Relaxed surfaces of Y6CoV5O24 (F222)

Miller indices refer to the conventional cell with roughly a = 10.0 Å, b = 10.1 Å, c = 18.9 Å. A slab's termination, or an adsorbate's site, needn't be the most stable one. Unless it was free, the lattice is the bulk crystal's, which may come from another functional.

A (110) slab with H added as an adsorbate (3 Co, 1 H, 72 O, 15 V and 18 Y atoms, net moment 13 μB), relaxed in r2SCAN+U with the first 36 atoms held:
109
Lattice="7.1214 0 0 0 18.8762 0 0 0 25.0464" pbc="T T F"
O 3.673 5.109 6.46
O 0.298 5.886 6.492
O 3.649 11.425 6.46
O 0.093 12.183 6.464
O 3.621 17.698 6.46
O 0.095 18.46 6.457
O 1.333 3.502 7.449
O 4.923 1.149 7.542
O 2.321 1.117 7.632
V 3.661 6.282 7.639
O 2.371 7.443 7.582
O 4.977 7.41 7.567
O 1.396 9.885 7.599
O 5.909 9.887 7.61
O 2.35 13.73 7.615
O 4.957 13.702 7.62
O 1.399 16.176 7.634
O 5.91 16.156 7.565
V 3.633 18.864 7.641
Co 0.08 4.716 7.664
V 0.094 11.029 7.656
V 3.644 12.572 7.66
V 0.085 17.311 7.651
Y 0.059 1.531 7.781
Y 3.615 3.191 7.781
O 5.905 3.551 7.792
Y 0.106 7.835 7.797
Y 3.654 9.482 7.775
Y 0.09 14.122 7.783
Y 3.664 15.77 7.795
O 3.606 5.239 9.026
O 7.099 5.845 9.002
O 3.615 11.506 9.028
O 0.107 12.079 9.038
O 3.662 17.817 9.027
O 0.043 18.359 9.032
O 0.083 2.028 9.979
O 3.604 2.686 9.965
O 0.072 8.342 9.967
O 3.637 8.965 9.962
O 0.086 14.623 9.97
O 3.791 15.322 10.002
O 4.905 13.034 11.13
O 2.316 0.491 11.276
O 4.942 0.511 11.275
V 3.621 1.583 11.271
V 0.063 3.138 11.278
O 1.367 4.237 11.264
O 5.865 4.218 11.288
Y 3.617 4.747 11.271
Y 0.051 6.263 11.296
O 2.301 6.791 11.259
O 4.927 6.781 11.289
V 3.617 7.868 11.273
V 0.064 9.452 11.265
O 1.375 10.536 11.268
O 5.873 10.536 11.266
Y 3.624 11.037 11.271
Y 0.063 12.579 11.27
Co 3.624 14.167 11.271
V 0.066 15.734 11.274
O 1.375 16.817 11.256
O 5.881 16.82 11.293
Y 3.63 17.332 11.272
Y 0.068 18.855 11.276
O 2.345 13.033 11.418
O 3.458 15.316 12.543
O 0.076 2.042 12.59
O 3.614 2.685 12.58
O 0.053 8.359 12.576
O 3.603 8.964 12.588
O 0.042 14.622 12.578
O 3.582 5.234 13.526
O 0.091 5.86 13.534
O 3.645 11.503 13.522
O 0.022 12.078 13.512
O 3.635 17.795 13.52
O 0.066 18.357 13.519
Y 0.047 7.855 14.741
Y 0.065 1.525 14.778
Y 3.61 3.161 14.76
Y 3.609 9.481 14.769
Y 0.046 14.123 14.762
Y 3.594 15.757 14.752
O 2.317 1.094 14.946
O 5.867 3.528 14.936
Co 0.06 4.691 14.873
V 3.606 6.276 14.907
O 4.9 7.431 14.943
O 1.355 9.892 14.929
V 0.045 11.032 14.893
V 3.613 12.566 14.891
O 2.299 13.696 14.931
O 4.908 13.722 14.935
O 5.859 16.168 14.933
V 0.047 17.307 14.899
V 3.624 18.837 14.907
O 4.924 1.105 14.969
O 1.38 3.523 14.999
O 2.288 7.402 15.016
O 5.867 9.88 14.962
O 1.345 16.153 14.963
O 3.692 5.123 16.106
O 3.61 11.417 16.091
O 0.048 12.183 16.087
O 3.606 17.671 16.091
O 0.044 18.454 16.096
O 7.055 6.01 16.233
H 6.241 5.869 16.734

A (110) slab (3 Co, 72 O, 15 V and 18 Y atoms, net moment 12 μB), relaxed in r2SCAN+U with the first 36 atoms held:
108
Lattice="7.1214 0 0 0 18.8762 0 0 0 25.0464" pbc="T T F"
O 3.673 5.109 6.46
O 0.298 5.886 6.492
O 3.649 11.425 6.46
O 0.093 12.183 6.464
O 3.621 17.698 6.46
O 0.095 18.46 6.457
O 1.333 3.502 7.449
O 4.923 1.149 7.542
O 2.321 1.117 7.632
V 3.661 6.282 7.639
O 2.371 7.443 7.582
O 4.977 7.41 7.567
O 1.396 9.885 7.599
O 5.909 9.887 7.61
O 2.35 13.73 7.615
O 4.957 13.702 7.62
O 1.399 16.176 7.634
O 5.91 16.156 7.565
V 3.633 18.864 7.641
Co 0.08 4.716 7.664
V 0.094 11.029 7.656
V 3.644 12.572 7.66
V 0.085 17.311 7.651
Y 0.059 1.531 7.781
Y 3.615 3.191 7.781
O 5.905 3.551 7.792
Y 0.106 7.835 7.797
Y 3.654 9.482 7.775
Y 0.09 14.122 7.783
Y 3.664 15.77 7.795
O 3.606 5.239 9.026
O 7.099 5.845 9.002
O 3.615 11.506 9.028
O 0.107 12.079 9.038
O 3.662 17.817 9.027
O 0.043 18.359 9.032
O 0.08 2.032 9.972
O 3.611 2.688 9.965
O 0.082 8.339 9.969
O 3.636 8.963 9.962
O 0.079 14.623 9.969
O 3.791 15.322 10.003
O 4.903 13.034 11.134
O 1.37 16.819 11.249
O 2.31 0.504 11.277
O 4.936 0.504 11.27
V 3.623 1.586 11.274
V 0.062 3.137 11.274
O 1.373 4.229 11.262
O 5.874 4.23 11.286
Y 3.623 4.747 11.274
Y 0.064 6.257 11.274
O 2.309 6.784 11.264
O 4.939 6.785 11.285
V 3.624 7.867 11.274
V 0.062 9.443 11.274
O 1.373 10.528 11.282
O 5.872 10.528 11.266
Y 3.623 11.036 11.274
Y 0.062 12.577 11.274
Co 3.623 14.169 11.274
V 0.062 15.734 11.274
O 5.875 16.819 11.298
Y 3.623 17.335 11.274
Y 0.062 18.854 11.274
O 2.342 13.035 11.414
O 3.455 15.323 12.544
O 0.045 2.032 12.575
O 3.635 2.688 12.582
O 0.043 8.338 12.578
O 3.61 8.963 12.586
O 0.044 14.622 12.578
O 3.639 5.239 13.522
O 0.145 5.843 13.547
O 3.63 11.506 13.519
O 0.014 12.078 13.51
O 3.583 17.817 13.521
O 0.08 18.359 13.515
Y 0.064 1.531 14.766
Y 3.631 3.192 14.766
O 1.34 3.549 14.757
Y 0.015 7.836 14.752
Y 3.59 9.483 14.772
Y 0.033 14.122 14.764
Y 3.581 15.77 14.753
O 4.925 1.117 14.917
Co 0.044 4.715 14.884
V 3.582 6.282 14.908
O 1.335 9.888 14.938
V 0.028 11.029 14.892
V 3.6 12.572 14.887
O 2.286 13.703 14.927
O 4.894 13.731 14.931
O 5.846 16.177 14.915
V 0.038 17.311 14.897
V 3.612 18.863 14.907
O 2.322 1.148 15.004
O 2.265 7.409 14.979
O 4.872 7.444 14.964
O 5.847 9.884 14.95
O 1.335 16.156 14.981
O 5.912 3.503 15.101
O 3.569 5.11 16.088
O 6.948 5.887 16.056
O 3.594 11.427 16.087
O 0.029 12.184 16.083
O 3.623 17.698 16.088
O 0.029 18.46 16.09
